Crystal record: Pd5ZnAl2 (Cmmm)

This crystal was derived from Ni5ZnAl2 (Cmmm; itself a constructed crystal) by replacing Ni by Pd.

The geometry is from r2SCAN (VASP, 450 eV cutoff) under symmetry constraints. Values from the machine-learned potential PET-OMat-S follow a separate relaxation.

Computing times, on virtual CPUs of a shared Intel Xeon server
Method | k-points | One run
r2SCAN (VASP) | 8×8×10 | 4.6 min on 4 CPUs
r2SCAN+rVV10 (VASP) | 8×8×10 | 6.3 min on 4 CPUs
HSE06 (VASP) | 6×6×8 | 22 min on 16 CPUs
PET-OMat-S | n/a | under 1 s on 1 CPU
One run is the wall time to compute the 8-atom cell from scratch, at fixed geometry with those k-points, plus any analysis of its bands, orbitals and charges, which differs between methods. HSE06 (VASP) takes its exact exchange from every second k-point along each axis.

Optical values are for the mean permittivity over polarisations, from direct transitions, broadened by 0.1 eV or more, and lack excitons, local fields and phonons. They have a k-mesh of their own (12×12×14), which can leave them a few per cent off. Free electrons have Gaussian fillings of 0.2 eV here, and an assumed damping of 0.1 eV. In tests on known metals, the reflectance of orange or red light was typically 5 points off, but up to 30 in coloured ones such as copper and gold. In tests on known crystals, the index and extinction at 193 nm were typically 0.1 off, and at times 0.6. The density of states is a broadened average over interpolated bands, and can be 20% or more from the value at the Fermi level itself.

Orthorhombic, Cmmm (No. 65), with a = 7.182 Å, b = 8.033 Å, c = 3.964 Å
Al 4j (0, 0.221, 1/2)
Pd 2a (0, 0, 0), 4e (1/4, 1/4, 0), 4h (0.280, 0, 1/2)
Zn 2b (0, 1/2, 0)

Property | Method and value
Formation energy (eV/atom) | r2SCAN gives −0.743, PET-OMat-S gives −0.728
Volume per atom (Å³) | r2SCAN gives 14.29, PET-OMat-S gives 14.67
Reflectance at 589 nm (%) | r2SCAN gives 61.0
Refractive index at 589 nm | r2SCAN gives 2.79
Extinction coefficient at 193 nm | r2SCAN gives 1.56
Bulk modulus (GPa) | PET-OMat-S gives 153
Density of states at E_F (states/eV per atom) | r2SCAN gives 0.19

It has no band gap in r2SCAN, and the states at the Fermi level are mainly Pd d and Pd p. It has none in HSE06 either.

At 0 K, PET-OMat-S finds no imaginary vibration in a supercell of 64 atoms.